Relaxed surfaces of La2SnOSBa (P4/nmm)

Miller indices refer to the conventional cell with roughly a = 4.7 Å, c = 15.7 Å. A slab's termination, or an adsorbate's site, needn't be the most stable one. Unless it was free, the lattice is the bulk crystal's, which may come from another functional.

A (001) slab with La4Sn2O2 beyond the crystal's formula (2 Ba, 8 La, 4 O, 2 S and 4 Sn atoms), relaxed in r2SCAN+rVV10:
20
Lattice="4.6946 0 0 0 4.6946 0 0 0 37.8332" pbc="T T F"
La 1.174 1.174 7.981
Sn 3.521 3.521 8.346
O 1.174 1.174 10.272
La 3.521 1.174 11.105
La 1.174 3.521 11.105
O 3.521 3.521 11.899
Sn 1.174 1.174 13.809
La 3.521 3.521 14.29
S 3.521 3.521 17.307
Ba 1.174 1.174 17.353
S 1.174 1.174 20.527
Ba 3.521 3.521 20.48
La 1.174 1.174 23.544
Sn 3.521 3.521 24.024
O 1.174 1.174 25.935
La 3.521 1.174 26.728
La 1.174 3.521 26.728
O 3.521 3.521 27.561
Sn 1.174 1.174 29.487
La 3.521 3.521 29.852

A (001) slab with Ba2La8Sn4O4 beyond the crystal's formula (6 Ba, 16 La, 8 O, 4 S and 8 Sn atoms), relaxed in r2SCAN+rVV10:
42
Lattice="4.6946 0 0 0 9.3891 0 0 0 43.9746" pbc="T T F"
Ba 3.521 1.1 8.047
La 1.174 3.566 11.079
La 1.174 8.172 11.08
Sn 3.521 1.174 11.38
Sn 3.521 5.871 11.41
O 1.174 3.51 13.35
O 1.174 8.23 13.352
La 1.174 1.175 14.206
La 3.521 3.527 14.203
La 1.174 5.869 14.199
La 3.521 8.212 14.204
O 3.521 1.175 14.96
O 3.521 5.869 14.958
Sn 1.174 3.522 16.878
Sn 1.174 8.216 16.879
La 3.521 1.175 17.372
La 3.521 5.869 17.373
S 3.521 1.174 20.38
Ba 1.174 3.521 20.423
S 3.521 5.868 20.38
Ba 1.174 8.216 20.424
Ba 3.521 1.173 23.551
S 1.174 3.521 23.595
Ba 3.521 5.868 23.551
S 1.174 8.215 23.595
La 1.174 3.52 26.601
La 1.174 8.215 26.602
Sn 3.521 1.174 27.095
Sn 3.521 5.867 27.096
O 1.174 3.52 29.017
O 1.174 8.215 29.015
La 1.174 1.177 29.771
La 3.521 3.52 29.775
La 1.174 5.862 29.772
La 3.521 8.214 29.769
O 3.521 1.159 30.623
O 3.521 5.88 30.625
Sn 1.174 3.518 32.565
Sn 1.174 8.215 32.595
La 3.521 1.218 32.895
La 3.521 5.823 32.896
Ba 1.174 8.289 35.928

A (001) slab with La2O2 beyond the crystal's formula (2 Ba, 6 La, 4 O, 2 S and 2 Sn atoms), relaxed in r2SCAN+rVV10:
16
Lattice="4.6946 0 0 0 4.6946 0 0 0 33.0515" pbc="T T F"
O 1.174 1.174 8.033
La 3.521 1.174 8.817
La 1.174 3.521 8.817
O 3.521 3.521 9.236
Sn 1.174 1.174 11.44
La 3.521 3.521 11.988
S 3.521 3.521 14.897
Ba 1.174 1.174 14.99
Ba 3.521 3.521 18.062
S 1.174 1.174 18.154
La 1.174 1.174 21.064
Sn 3.521 3.521 21.612
O 1.174 1.174 23.816
La 3.521 1.174 24.234
La 1.174 3.521 24.234
O 3.521 3.521 25.019

A (001) slab (2 Ba, 4 La, 2 O, 2 S and 2 Sn atoms), relaxed in r2SCAN+rVV10:
12
Lattice="4.6946 0 0 0 4.6946 0 0 0 28.3257" pbc="T T F"
S 1.174 1.174 8.009
Ba 3.521 3.521 7.96
La 1.174 1.174 10.961
Sn 3.521 3.521 11.441
O 1.174 1.174 13.371
La 3.521 1.174 14.163
La 1.174 3.521 14.163
O 3.521 3.521 14.955
Sn 1.174 1.174 16.884
La 3.521 3.521 17.364
S 3.521 3.521 20.317
Ba 1.174 1.174 20.366

A (001) slab with Ba2La4Sn2O2 beyond the crystal's formula (8 Ba, 16 La, 8 O, 6 S and 8 Sn atoms), relaxed in r2SCAN+rVV10:
46
Lattice="4.6946 0 0 0 9.3891 0 0 0 43.9746" pbc="T T F"
Ba 3.521 1.382 7.951
S 1.174 3.521 7.97
Ba 3.521 5.66 7.951
La 1.174 3.521 11.025
La 1.174 8.215 11.055
Sn 3.521 1.166 11.391
Sn 3.521 5.875 11.391
O 1.174 8.215 13.348
O 1.174 3.521 13.374
La 1.174 1.178 14.191
La 3.521 3.521 14.189
La 1.174 5.864 14.19
La 3.521 8.215 14.191
O 3.521 1.173 14.951
O 3.521 5.868 14.95
Sn 1.174 3.521 16.883
Sn 1.174 8.215 16.874
La 3.521 1.175 17.365
La 3.521 5.866 17.365
S 3.521 1.173 20.377
Ba 1.174 3.52 20.425
S 3.521 5.869 20.375
Ba 1.174 8.216 20.421
Ba 3.521 5.869 23.549
Ba 3.521 1.173 23.553
S 1.174 3.52 23.599
S 1.174 8.216 23.598
La 1.174 3.523 26.61
La 1.174 8.214 26.61
Sn 3.521 1.174 27.101
Sn 3.521 5.868 27.092
O 1.174 3.521 29.024
O 1.174 8.216 29.024
La 1.174 1.174 29.784
La 3.521 3.525 29.784
La 1.174 5.868 29.786
La 3.521 8.212 29.784
O 3.521 1.174 30.627
O 3.521 5.868 30.601
Sn 1.174 3.514 32.583
Sn 1.174 8.223 32.583
La 3.521 1.174 32.92
La 3.521 5.868 32.95
Ba 1.174 3.729 36.024
S 3.521 5.868 36.004
Ba 1.174 8.007 36.024

A (001) slab with Ba4La4Sn2O2 beyond the crystal's formula (10 Ba, 16 La, 8 O, 6 S and 8 Sn atoms), relaxed in r2SCAN+rVV10:
48
Lattice="4.6946 0 0 0 9.3891 0 0 0 50.221" pbc="T T F"
Ba 1.174 3.52 8.036
S 1.174 3.52 11.038
Ba 3.521 1.31 11.071
Ba 3.521 5.73 11.07
La 1.174 3.522 14.142
La 1.174 8.215 14.19
Sn 3.521 1.167 14.515
Sn 3.521 5.875 14.514
O 1.174 3.521 16.49
O 1.174 8.214 16.479
La 1.174 1.179 17.315
La 3.521 3.52 17.307
La 1.174 5.861 17.315
La 3.521 8.214 17.321
O 3.521 1.173 18.074
O 3.521 5.866 18.074
Sn 1.174 3.519 20.005
Sn 1.174 8.214 20
La 3.521 1.174 20.489
La 3.521 5.865 20.49
S 3.521 1.173 23.5
Ba 1.174 3.52 23.549
S 3.521 5.869 23.5
Ba 1.174 8.216 23.546
Ba 3.521 1.174 26.675
S 1.174 3.52 26.721
Ba 3.521 5.869 26.672
S 1.174 8.216 26.721
La 1.174 3.524 29.731
La 1.174 8.215 29.732
Sn 3.521 1.175 30.221
Sn 3.521 5.87 30.216
O 1.174 3.523 32.147
O 1.174 8.216 32.147
La 1.174 1.175 32.9
La 3.521 3.528 32.906
La 1.174 5.869 32.914
La 3.521 8.21 32.906
O 3.521 1.175 33.742
O 3.521 5.868 33.731
Sn 1.174 3.514 35.707
Sn 1.174 8.222 35.706
La 3.521 1.174 36.031
La 3.521 5.868 36.079
Ba 1.174 8.079 39.15
Ba 1.174 3.659 39.151
S 3.521 5.869 39.183
Ba 3.521 5.869 42.185
